Relaxed surfaces of Te2Sb3S (P-3m1)

Miller indices refer to the conventional cell with roughly a = 4.2 Å, c = 23.3 Å. A slab's termination, or an adsorbate's site, needn't be the most stable one. Unless it was free, the lattice is the bulk crystal's, which may come from another functional.

A (0001) slab (2 S, 6 Sb and 4 Te atoms), relaxed in r2SCAN+rVV10:
12
Lattice="4.1765 0 0 -2.0882 3.617 0 0 0 35.1759" pbc="T T F"
Te 0 2.411 7.166
Sb 0 0 8.887
S 2.088 1.206 10.55
Sb 0 2.411 12.187
Te 0 0 13.929
Sb 2.088 1.206 16.8
Sb 0 2.411 18.376
Te 0 0 21.247
Sb 2.088 1.206 22.989
S 0 2.411 24.626
Sb 0 0 26.289
Te 2.088 1.206 28.01
